Relaxed crystal structures

TlIrO3 (R-3), relaxed in vdW-DF3-opt2:
{"group": "R-3", "cell": {"a": 5.394, "c": 18.931}, "sites": [["Tl", "6c", 0, 0, 0.1262], ["Ir", "6c", 0, 0, 0.3338], ["O", "18f", 0.0009, 0.3962, 0.9434]]}

IrO2 (P42/mnm), relaxed in vdW-DF3-opt2:
{"group": "P4_2/mnm", "cell": {"a": 4.496, "c": 3.175}, "sites": [["Ir", "2a", 0, 0, 0], ["O", "4f", 0.3087, 0.3087, 0]]}

IrO2 (P-3m1), relaxed in vdW-DF3-opt2:
{"group": "P-3m1", "cell": {"a": 3.134, "c": 4.146}, "sites": [["Ir", "1a", 0, 0, 0], ["O", "2d", "1/3", "2/3", 0.2152]]}

TlIr2O4 (P2/m), relaxed in vdW-DF3-opt2:
{"group": "P2/m", "cell": {"a": 5.457, "b": 3.208, "c": 6.415, "beta": 105.03}, "sites": [["Ir", "1a", 0, 0, 0], ["Ir", "1e", 0.5, 0.5, 0], ["Tl", "1f", 0, 0.5, 0.5], ["O", "2m", 0.7075, 0, 0.1481], ["O", "2n", 0.2108, 0.5, 0.1448]]}

IrO3 (Cmcm), relaxed in vdW-DF3-opt2:
{"group": "Cmcm", "cell": {"a": 3.014, "b": 9.151, "c": 6.966}, "sites": [["Ir", "4a", 0, 0, 0], ["O", "4c", 0, 0.9129, 0.25], ["O", "8f", 0.5, 0.1207, 0.0731]]}

TlIrO4 (P2/m), relaxed in vdW-DF3-opt2:
{"group": "P2/m", "cell": {"a": 4.958, "b": 3.245, "c": 4.744, "beta": 88.21}, "sites": [["Ir", "1a", 0, 0, 0], ["Tl", "1h", 0.5, 0.5, 0.5], ["O", "2n", 0.1344, 0.5, 0.2019], ["O", "2m", 0.6808, 0, 0.2391]]}

Tl3O2 (P-3m1), relaxed in r2SCAN+rVV10:
{"group": "P-3m1", "cell": {"a": 3.548, "c": 9.188}, "sites": [["Tl", "1a", 0, 0, 0], ["O", "2d", "1/3", "2/3", 0.1576], ["Tl", "2d", "2/3", "1/3", 0.3215]]}

Ir3O6(O2) (P2/m), relaxed in vdW-DF3-opt2:
{"group": "P2/m", "cell": {"a": 4.442, "b": 3.12, "c": 8.995, "beta": 102.55}, "sites": [["Ir", "1a", 0, 0, 0], ["Ir", "2n", 0.6135, 0.5, 0.2659], ["O", "2m", 0.3672, 0, 0.1646], ["O", "2n", 0.833, 0.5, 0.0914], ["O", "2m", 0.8601, 0, 0.345], ["O", "2n", 0.3987, 0.5, 0.4289]]}

TlIrO3 (P63/mmc), relaxed in r2SCAN+rVV10:
{"group": "P6_3/mmc", "cell": {"a": 5.87, "c": 5.108}, "sites": [["Ir", "2a", 0, 0, 0], ["Tl", "2d", "1/3", "2/3", 0.75], ["O", "6h", 0.1482, 0.2964, 0.25]]}

Tl4O (P-3m1), relaxed in r2SCAN+rVV10:
{"group": "P-3m1", "cell": {"a": 3.456, "c": 12.009}, "sites": [["O", "1a", 0, 0, 0], ["Tl", "2d", "1/3", "2/3", 0.1277], ["Tl", "2d", "2/3", "1/3", 0.3814]]}

Tl5O2 (P-3m1), relaxed in vdW-DF3-opt2:
{"group": "P-3m1", "cell": {"a": 3.525, "c": 15.521}, "sites": [["Tl", "1a", 0, 0, 0], ["Tl", "2d", "1/3", "2/3", 0.1953], ["O", "2c", 0, 0, 0.2917], ["Tl", "2d", "2/3", "1/3", 0.3913]]}

Tl5O2 (R3m), relaxed in vdW-DF3-opt2:
{"group": "R3m", "cell": {"a": 3.514, "c": 47.01}, "sites": [["Tl", "3a", 0, 0, 0], ["Tl", "3a", 0, 0, 0.7323], ["Tl", "3a", 0, 0, 0.4639], ["Tl", "3a", 0, 0, 0.2025], ["Tl", "3a", 0, 0, 0.6007], ["O", "3a", 0, 0, 0.0975], ["O", "3a", 0, 0, 0.9022]]}

IrO3 (Cmcm), relaxed in HSE06+D3:
{"group": "Cmcm", "cell": {"a": 3.006, "b": 9.152, "c": 7.084}, "sites": [["Ir", "4a", 0, 0, 0], ["O", "4c", 0, 0.946, 0.25], ["O", "8f", 0.5, 0.1246, 0.0516]]}
